Relaxed structures from a DFT study of these cases:
- RuO4 adsorbed on a full inhibitor layer of 1,3-dimethylimidazol-2-ylidene (bound by IMe → C5H7N2* + ½ H2; 3.8 per nm²) on bare Ru(0001)
- the reaction RuO4 → RuO3* + O* at a full inhibitor layer of 1,3-dimethylimidazol-2-ylidene (bound by IMe → C5H7N2* + ½ H2; 3.8 per nm²) on bare Ru(0001)
- RuO4 adsorbed on a full inhibitor layer of 1,3-dimethylimidazol-2-ylidene (bound by IMe → C5H7N2* + ½ H2; 3.8 per nm²), less one molecule per cell, on bare Ru(0001)
- the reaction RuO4 → RuO3* + O* at a full inhibitor layer of 1,3-dimethylimidazol-2-ylidene (bound by IMe → C5H7N2* + ½ H2; 3.8 per nm²), less one molecule per cell, on bare Ru(0001)

They can include metastable forms and reference structures, such as a clean host or a free molecule. Learned potentials proposed many of the starting structures, and made any amorphous part.

A slab (C25H35N10O4Ru101), relaxed in r2SCAN+rVV10 with the first 50 atoms held:
175
Lattice="13.485 0 0 -6.7425 11.6784 0 0 0 25" pbc="T T F"
Ru 0 1.557 6
Ru 2.697 1.557 6
Ru 5.394 1.557 6
Ru 8.091 1.557 6
Ru 10.788 1.557 6
Ru -1.349 3.893 6
Ru 1.348 3.893 6
Ru 4.045 3.893 6
Ru 6.742 3.893 6
Ru 9.439 3.893 6
Ru -2.697 6.229 6
Ru 0 6.229 6
Ru 2.697 6.229 6
Ru 5.394 6.229 6
Ru 8.091 6.229 6
Ru -4.046 8.564 6
Ru -1.349 8.564 6
Ru 1.348 8.564 6
Ru 4.045 8.564 6
Ru 6.742 8.564 6
Ru -5.394 10.9 6
Ru -2.697 10.9 6
Ru 0 10.9 6
Ru 2.697 10.9 6
Ru 5.394 10.9 6
Ru 1.348 0.779 8.126
Ru 4.045 0.779 8.126
Ru 6.742 0.779 8.126
Ru 9.439 0.779 8.126
Ru 12.136 0.779 8.126
Ru 0 3.114 8.126
Ru 2.697 3.114 8.126
Ru 5.394 3.114 8.126
Ru 8.091 3.114 8.126
Ru 10.788 3.114 8.126
Ru -1.349 5.45 8.126
Ru 1.348 5.45 8.126
Ru 4.045 5.45 8.126
Ru 6.742 5.45 8.126
Ru 9.439 5.45 8.126
Ru -2.697 7.786 8.126
Ru 0 7.786 8.126
Ru 2.697 7.786 8.126
Ru 5.394 7.786 8.126
Ru 8.091 7.786 8.126
Ru -4.046 10.121 8.126
Ru -1.349 10.121 8.126
Ru 1.348 10.121 8.126
Ru 4.045 10.121 8.126
Ru 6.742 10.121 8.126
Ru 8.09 1.54 10.25
Ru 10.791 1.559 10.232
Ru 1.341 3.901 10.234
Ru 4.045 3.896 10.245
Ru 6.73 3.891 10.236
Ru 0.018 6.209 10.219
Ru 2.699 6.215 10.242
Ru 5.384 6.224 10.234
Ru 8.085 6.23 10.229
Ru 4.046 8.542 10.236
Ru -4.043 8.561 10.246
Ru -1.35 8.573 10.228
Ru 1.356 8.572 10.226
Ru 6.751 8.56 10.235
Ru -5.384 10.904 10.243
Ru -2.699 10.899 10.232
Ru 2.686 10.9 10.246
Ru 5.39 10.895 10.246
Ru 5.4 1.545 10.258
Ru -0.002 1.563 10.251
Ru 2.697 1.55 10.253
Ru -1.349 3.896 10.272
Ru 9.463 3.895 10.269
Ru -2.695 6.221 10.256
Ru 0.012 10.905 10.267
Ru 12.169 0.717 12.294
Ru 1.38 0.805 12.265
Ru 4.044 0.79 12.278
Ru 9.435 0.767 12.311
Ru 2.709 3.116 12.271
Ru 5.346 3.098 12.277
Ru 8.054 3.16 12.297
Ru 1.371 5.408 12.287
Ru 6.791 5.414 12.299
Ru -0.026 7.738 12.264
Ru 2.666 7.746 12.251
Ru -2.633 7.776 12.313
Ru 5.382 7.803 12.3
Ru 8.126 7.785 12.308
Ru -1.345 10.134 12.318
Ru 4.041 10.091 12.263
Ru 6.754 10.099 12.258
Ru 6.695 0.808 12.437
Ru 0.035 3.068 12.444
Ru 10.821 3.052 12.359
Ru 4.064 5.455 12.434
Ru -4.073 10.129 12.404
Ru 1.402 10.07 12.394
Ru 9.389 5.395 12.462
Ru -1.371 5.505 12.453
O 8.012 4.659 13.725
O -1.251 7.136 13.717
C 12.677 0.285 14.309
O 10.573 3.146 14.34
C 9.439 0.742 14.418
C 8.328 7.632 14.404
C 5.094 8.117 14.382
C -4.495 10.026 14.434
C -1.224 9.971 14.414
C 1.946 10.032 14.425
H 6.771 11.252 14.442
C 6.279 0.679 14.498
C -0.059 2.68 14.474
Ru -2.693 4.901 14.52
C 4.27 5.75 14.459
H 6.335 3.434 14.646
H 1.113 5.073 14.617
H 2.039 7.211 14.551
H 4.307 8.856 14.603
H 3.692 0.672 14.72
H 2.681 3.525 14.666
H 9.203 7.047 14.686
H -0.479 9.227 14.674
H 10.389 1.104 14.795
H 8.684 1.437 14.771
H 7.46 7.122 14.83
H 6.003 8.5 14.849
H -2.175 9.623 14.82
H 5.085 11.502 14.821
H 2.04 1.264 14.932
N -0.464 1.5 15.043
N 2.45 11.137 15.045
H 4.257 2.874 15.12
N 4.729 6.884 15.075
N -5.009 8.923 15.051
N -0.876 11.203 15.102
H 0.436 7.607 15.182
C 2.809 0.618 15.362
H 7.859 3.075 15.444
C 3.477 3.573 15.419
C 1.505 7.718 15.364
N 1.9 9.103 15.444
C 6.78 2.948 15.517
N 3.978 4.918 15.516
N -4.386 10.935 15.463
N 6.394 1.555 15.56
N 0.177 3.483 15.565
C 0.586 4.865 15.557
H -0.277 5.528 15.625
O -2.69 5.944 15.859
H 1.779 7.243 16.306
H 3.073 0.963 16.361
C -0.501 1.579 16.414
H 3.068 3.284 16.389
H 6.416 3.437 16.421
H 1.265 5.034 16.395
C 4.733 6.756 16.444
C -5.209 9.13 16.395
C 2.697 10.918 16.377
C -0.977 11.336 16.464
C 2.354 9.634 16.629
C -0.102 2.828 16.747
C 4.265 5.517 16.727
C -4.826 10.402 16.655
C 6.097 0.937 16.755
H 9.823 0.02 17.012
H 12.684 0.74 17.018
H 7.918 8.344 17.036
H 5.062 7.557 17.084
H -1.291 10.516 17.086
H 2.393 9.049 17.531
H -4.821 10.975 17.566
H 6.151 1.465 17.692
H -0.021 3.321 17.7
H 4.124 5.005 17.663

A slab (C25H35N10O4Ru101), relaxed in r2SCAN+rVV10 with the first 50 atoms held:
175
Lattice="13.485 0 0 -6.7425 11.6784 0 0 0 25" pbc="T T F"
Ru 0 1.557 6
Ru 2.697 1.557 6
Ru 5.394 1.557 6
Ru 8.091 1.557 6
Ru 10.788 1.557 6
Ru -1.349 3.893 6
Ru 1.348 3.893 6
Ru 4.045 3.893 6
Ru 6.742 3.893 6
Ru 9.439 3.893 6
Ru -2.697 6.229 6
Ru 0 6.229 6
Ru 2.697 6.229 6
Ru 5.394 6.229 6
Ru 8.091 6.229 6
Ru -4.046 8.564 6
Ru -1.349 8.564 6
Ru 1.348 8.564 6
Ru 4.045 8.564 6
Ru 6.742 8.564 6
Ru -5.394 10.9 6
Ru -2.697 10.9 6
Ru 0 10.9 6
Ru 2.697 10.9 6
Ru 5.394 10.9 6
Ru 1.348 0.779 8.126
Ru 4.045 0.779 8.126
Ru 6.742 0.779 8.126
Ru 9.439 0.779 8.126
Ru 12.136 0.779 8.126
Ru 0 3.114 8.126
Ru 2.697 3.114 8.126
Ru 5.394 3.114 8.126
Ru 8.091 3.114 8.126
Ru 10.788 3.114 8.126
Ru -1.349 5.45 8.126
Ru 1.348 5.45 8.126
Ru 4.045 5.45 8.126
Ru 6.742 5.45 8.126
Ru 9.439 5.45 8.126
Ru -2.697 7.786 8.126
Ru 0 7.786 8.126
Ru 2.697 7.786 8.126
Ru 5.394 7.786 8.126
Ru 8.091 7.786 8.126
Ru -4.046 10.121 8.126
Ru -1.349 10.121 8.126
Ru 1.348 10.121 8.126
Ru 4.045 10.121 8.126
Ru 6.742 10.121 8.126
Ru 10.789 1.562 10.23
Ru 1.355 3.897 10.222
Ru 6.725 3.887 10.242
Ru 9.454 3.87 10.247
Ru -2.677 6.232 10.219
Ru 0.015 6.212 10.244
Ru 2.699 6.216 10.246
Ru 8.084 6.23 10.233
Ru 4.041 8.543 10.239
Ru -1.358 8.568 10.246
Ru 1.347 8.574 10.249
Ru 6.747 8.566 10.229
Ru -5.387 10.901 10.243
Ru -2.696 10.903 10.234
Ru 5.387 10.899 10.246
Ru 5.397 1.549 10.264
Ru 8.082 1.543 10.264
Ru -0.008 1.566 10.255
Ru 2.695 1.554 10.257
Ru -1.342 3.887 10.258
Ru 4.048 3.895 10.252
Ru 5.395 6.222 10.262
Ru -4.028 8.57 10.258
Ru 0.005 10.901 10.27
Ru 2.68 10.9 10.253
Ru 12.17 0.734 12.299
Ru 1.375 0.802 12.264
Ru 4.035 0.802 12.284
Ru 9.443 0.785 12.316
Ru 2.706 3.113 12.279
Ru 5.355 3.104 12.287
Ru 8.07 3.15 12.285
Ru 1.327 5.442 12.278
Ru 6.789 5.429 12.305
Ru 9.409 5.431 12.289
Ru -1.311 5.463 12.298
Ru -2.685 7.746 12.312
Ru 2.676 7.744 12.262
Ru 0.015 7.772 12.264
Ru 5.372 7.826 12.31
Ru 8.085 7.796 12.304
Ru -1.36 10.083 12.318
Ru 4.042 10.102 12.264
Ru 6.743 10.115 12.258
Ru 6.677 0.786 12.436
Ru 0.025 3.092 12.433
Ru 10.796 3.095 12.402
Ru 4.061 5.463 12.434
Ru -4.081 10.142 12.417
Ru 1.401 10.095 12.414
O -2.658 6.104 13.773
O 8.239 4.661 13.858
C 12.674 0.35 14.328
O 10.618 3.372 14.283
C 9.438 0.833 14.419
H 1.19 7.549 14.42
C 8.241 7.657 14.398
C 5.047 8.147 14.386
C -1.245 9.879 14.411
C -4.524 10.037 14.441
C 1.928 10.123 14.449
C 6.216 0.613 14.48
C -0.171 2.771 14.461
C 4.175 5.795 14.459
H 6.794 11.356 14.478
H 6.289 3.347 14.551
H 2.512 3.628 14.637
H 4.258 8.89 14.588
H 3.656 0.698 14.747
H 8.648 1.509 14.741
H 1.012 5.218 14.722
H 9.118 7.047 14.654
H -0.497 9.139 14.689
H 10.368 1.235 14.811
H 7.373 7.167 14.845
H -2.201 9.537 14.815
H 5.091 11.54 14.829
H 1.989 1.261 14.923
H 5.946 8.531 14.869
N -0.537 1.59 15.046
Ru 9.839 4.89 15.053
N 4.661 6.918 15.078
N -5.05 8.935 15.057
N -0.914 11.126 15.091
N 2.462 11.225 15.056
H 4.053 2.926 15.152
H -0.655 5.61 15.172
C 2.762 0.631 15.373
C 3.285 3.654 15.418
N 6.288 1.5 15.537
C 6.635 2.902 15.49
H 7.714 3.052 15.549
N -0.063 3.627 15.528
C 0.228 5.035 15.467
N 3.834 4.981 15.517
C 1.374 7.853 15.461
N 1.863 9.209 15.485
N -4.412 10.941 15.475
H 2.125 7.187 15.887
H 0.445 7.772 16.03
H 6.159 3.414 16.327
H 2.997 0.99 16.375
C -0.669 1.715 16.409
H 2.828 3.39 16.373
H 0.575 5.357 16.45
C 4.644 6.795 16.448
C -5.255 9.14 16.4
C 2.712 11.014 16.389
C -1.036 11.273 16.451
C 5.995 0.885 16.735
C -0.379 3.001 16.715
O 9.807 5.101 16.724
C 4.127 5.575 16.729
C 2.34 9.743 16.661
C -4.863 10.409 16.664
H 9.859 0.115 17.013
H 12.529 0.882 17.027
H 7.86 8.357 17.039
H 4.989 7.587 17.09
H -1.34 10.454 17.08
H -0.406 3.534 17.649
H 2.368 9.168 17.571
H -4.861 10.981 17.576
H 6.023 1.422 17.668
H 3.951 5.075 17.666

A slab (C25H35N10O4Ru101), relaxed in r2SCAN+rVV10 with the first 50 atoms held:
175
Lattice="13.485 0 0 -6.7425 11.6784 0 0 0 25" pbc="T T F"
Ru 0 1.557 6
Ru 2.697 1.557 6
Ru 5.394 1.557 6
Ru 8.091 1.557 6
Ru 10.788 1.557 6
Ru -1.349 3.893 6
Ru 1.348 3.893 6
Ru 4.045 3.893 6
Ru 6.742 3.893 6
Ru 9.439 3.893 6
Ru -2.697 6.229 6
Ru 0 6.229 6
Ru 2.697 6.229 6
Ru 5.394 6.229 6
Ru 8.091 6.229 6
Ru -4.046 8.564 6
Ru -1.349 8.564 6
Ru 1.348 8.564 6
Ru 4.045 8.564 6
Ru 6.742 8.564 6
Ru -5.394 10.9 6
Ru -2.697 10.9 6
Ru 0 10.9 6
Ru 2.697 10.9 6
Ru 5.394 10.9 6
Ru 1.348 0.779 8.126
Ru 4.045 0.779 8.126
Ru 6.742 0.779 8.126
Ru 9.439 0.779 8.126
Ru 12.136 0.779 8.126
Ru 0 3.114 8.126
Ru 2.697 3.114 8.126
Ru 5.394 3.114 8.126
Ru 8.091 3.114 8.126
Ru 10.788 3.114 8.126
Ru -1.349 5.45 8.126
Ru 1.348 5.45 8.126
Ru 4.045 5.45 8.126
Ru 6.742 5.45 8.126
Ru 9.439 5.45 8.126
Ru -2.697 7.786 8.126
Ru 0 7.786 8.126
Ru 2.697 7.786 8.126
Ru 5.394 7.786 8.126
Ru 8.091 7.786 8.126
Ru -4.046 10.121 8.126
Ru -1.349 10.121 8.126
Ru 1.348 10.121 8.126
Ru 4.045 10.121 8.126
Ru 6.742 10.121 8.126
Ru 8.086 1.544 10.247
Ru 10.792 1.563 10.227
Ru 1.358 3.896 10.223
Ru -2.694 6.226 10.213
Ru 0.016 6.211 10.241
Ru 2.706 6.216 10.241
Ru 5.399 6.22 10.245
Ru 4.041 8.542 10.239
Ru -1.355 8.567 10.239
Ru 1.351 8.573 10.241
Ru 6.748 8.569 10.229
Ru -5.386 10.902 10.246
Ru -2.693 10.904 10.231
Ru 2.68 10.903 10.249
Ru 5.387 10.9 10.246
Ru -0.005 1.565 10.252
Ru 2.695 1.554 10.258
Ru 5.397 1.552 10.26
Ru -1.345 3.886 10.263
Ru 4.048 3.895 10.252
Ru 6.736 3.896 10.252
Ru 9.458 3.897 10.282
Ru 8.098 6.222 10.266
Ru -4.03 8.569 10.255
Ru 0.006 10.901 10.26
Ru 12.164 0.741 12.298
Ru 1.372 0.805 12.266
Ru 4.035 0.805 12.284
Ru 9.434 0.791 12.314
Ru 2.71 3.111 12.278
Ru 5.379 3.12 12.285
Ru 8.063 3.123 12.278
Ru -1.253 5.426 12.305
Ru 1.327 5.443 12.273
Ru 6.753 5.43 12.295
Ru 2.68 7.746 12.258
Ru -2.675 7.786 12.309
Ru 0.03 7.781 12.256
Ru 5.379 7.819 12.308
Ru 8.084 7.794 12.307
Ru -1.357 10.066 12.313
Ru 4.042 10.103 12.261
Ru 6.743 10.119 12.261
Ru 6.671 0.773 12.415
Ru 0.024 3.093 12.439
Ru 10.779 3.121 12.384
Ru 9.378 5.403 12.391
Ru 4.068 5.459 12.45
Ru 1.404 10.092 12.405
Ru -4.078 10.15 12.407
O -2.632 6.147 13.587
C 12.613 0.377 14.34
O 10.512 3.445 14.312
C 6.147 0.582 14.424
C 9.398 0.849 14.422
C 8.266 7.725 14.402
C 5.078 8.125 14.385
C -1.288 9.853 14.413
C -4.565 10.114 14.427
C 1.933 10.13 14.421
C -0.175 2.78 14.467
C 4.224 5.77 14.479
H 6.727 11.38 14.503
H 5.89 3.406 14.608
H 2.595 3.613 14.614
H 4.275 8.852 14.589
H 1.101 5.154 14.663
H 9.198 7.209 14.652
H 2.248 7.266 14.701
H -0.532 9.139 14.728
H 3.608 0.777 14.754
H 10.322 1.262 14.818
H 8.603 1.509 14.76
H -2.244 9.497 14.803
H 5.022 11.573 14.833
H 1.94 1.344 14.899
H 7.574 3.015 14.936
H 7.466 7.164 14.888
H 0.539 7.664 14.877
H 5.972 8.53 14.86
N -5.118 9.023 15.035
N 2.433 11.234 15.048
N -0.597 1.619 15.052
Ru 9.91 5.026 15.079
N 4.723 6.894 15.086
N -0.99 11.119 15.067
C 6.56 2.889 15.308
H -0.485 5.662 15.332
C 1.526 7.805 15.323
C 2.703 0.712 15.362
N 6.215 1.501 15.445
H 4.033 2.896 15.36
N 1.871 9.199 15.437
N -0.027 3.633 15.528
C 3.274 3.666 15.475
C 0.381 5.015 15.478
N 3.861 4.978 15.545
N -4.476 11.025 15.456
O 8.312 4.879 15.664
O -2.446 5.799 16.151
H 6.498 3.375 16.28
H 1.53 7.376 16.323
H 2.918 1.068 16.369
C -0.73 1.757 16.414
H 2.699 3.487 16.385
H 0.858 5.261 16.429
C 8.126 9.238 16.371
C 2.665 11.009 16.383
C -1.12 11.31 16.421
C 4.688 6.792 16.457
C 2.317 9.725 16.63
C -4.966 10.506 16.635
C 5.914 0.932 16.662
C -0.381 3.03 16.714
C 4.151 5.586 16.75
H 9.78 0.109 17.027
H 12.423 0.942 17.033
H 7.739 8.459 17.004
H 5.042 7.588 17.09
H -1.421 10.51 17.075
H 2.348 9.137 17.53
H -4.984 11.086 17.541
H 5.951 1.506 17.572
H -0.398 3.575 17.642
H 3.965 5.099 17.692
